Relaxed crystal structures

Cs2Pt3S4 (Fmmm), relaxed in HSEsol:
{"group": "Fmmm", "cell": {"a": 6.388, "b": 10.848, "c": 13.761}, "sites": [["Cs", "8i", 0, 0, 0.3445], ["Pt", "4a", 0, 0, 0], ["Pt", "8e", 0.25, 0.25, 0], ["S", "16m", 0, 0.168, 0.1058]]}

PtS (P42/mmc), relaxed in HSEsol:
{"group": "P4_2/mmc", "cell": {"a": 3.472, "c": 6.033}, "sites": [["Pt", "2c", 0, 0.5, 0], ["S", "2e", 0, 0, 0.25]]}

Cs2PtH2 (P63/mmc), relaxed in HSEsol:
{"group": "P6_3/mmc", "cell": {"a": 5.504, "c": 9.458}, "sites": [["Cs", "2a", 0, 0, 0], ["Cs", "2d", "1/3", "2/3", 0.75], ["Pt", "2c", "1/3", "2/3", 0.25], ["H", "4f", "1/3", "2/3", 0.075]]}

Cs2Hg6S7 (P42nm), relaxed in HSEsol:
{"group": "P4_2nm", "cell": {"a": 14.364, "c": 4.094}, "sites": [["Cs", "4c", 0.343, 0.343, 0.93], ["Hg", "4c", 0.0985, 0.0985, 0.4514], ["Hg", "8d", 0.3524, 0.0809, 0.9071], ["S", "2a", 0, 0, 0.1297], ["S", "4c", 0.1737, 0.1737, 0.8885], ["S", "8d", 0.4116, 0.1658, 0.4087]]}

Cs2Hg6S7 (P42nm), relaxed in HSEsol:
{"group": "P4_2nm", "cell": {"a": 13.942, "c": 4.151}, "sites": [["Cs", "4c", 0.3295, 0.3295, 0.223], ["Hg", "4c", 0.0982, 0.0982, 0.3159], ["Hg", "8d", 0.346, 0.0741, 0.7295], ["S", "2a", 0, 0, -0.0066], ["S", "4c", 0.1817, 0.1817, 0.7199], ["S", "8d", 0.4784, 0.1919, 0.7289]]}

PdPt3S4 (P42/m), relaxed in HSEsol:
{"group": "P4_2/m", "cell": {"a": 6.367, "c": 6.553}, "sites": [["Pd", "2c", 0, 0.5, 0], ["Pt", "2e", 0, 0, 0.25], ["Pt", "4j", 0.4715, 0.2558, 0], ["S", "8k", 0.1953, 0.306, 0.2274]]}

PdPt3S4 (Cmmm), relaxed in HSEsol:
{"group": "Cmmm", "cell": {"a": 6.949, "b": 6.936, "c": 6.043}, "sites": [["Pd", "2a", 0, 0, 0], ["Pt", "2b", 0.5, 0, 0], ["Pt", "4f", 0.25, 0.25, 0.5], ["S", "8n", 0, 0.2504, 0.2509]]}

PdPt3S4 (Pmmm), relaxed in HSEsol:
{"group": "Pmmm", "cell": {"a": 3.475, "b": 3.468, "c": 12.083}, "sites": [["Pd", "1e", 0, 0.5, 0], ["Pt", "1g", 0, 0.5, 0.5], ["Pt", "2s", 0.5, 0, 0.2504], ["S", "2q", 0, 0, 0.1259], ["S", "2q", 0, 0, 0.375]]}

PdPtS2 (P42/m), relaxed in HSEsol:
{"group": "P4_2/m", "cell": {"a": 6.379, "c": 6.551}, "sites": [["Pd", "2c", 0, 0.5, 0], ["Pd", "2e", 0, 0, 0.25], ["Pt", "4j", 0.4703, 0.2571, 0], ["S", "8k", 0.1957, 0.3074, 0.2275]]}

PdPtS2 (Pmmm), relaxed in HSEsol:
{"group": "Pmmm", "cell": {"a": 3.479, "b": 3.465, "c": 6.047}, "sites": [["Pd", "1e", 0, 0.5, 0], ["Pt", "1d", 0.5, 0, 0.5], ["S", "2q", 0, 0, 0.2518]]}
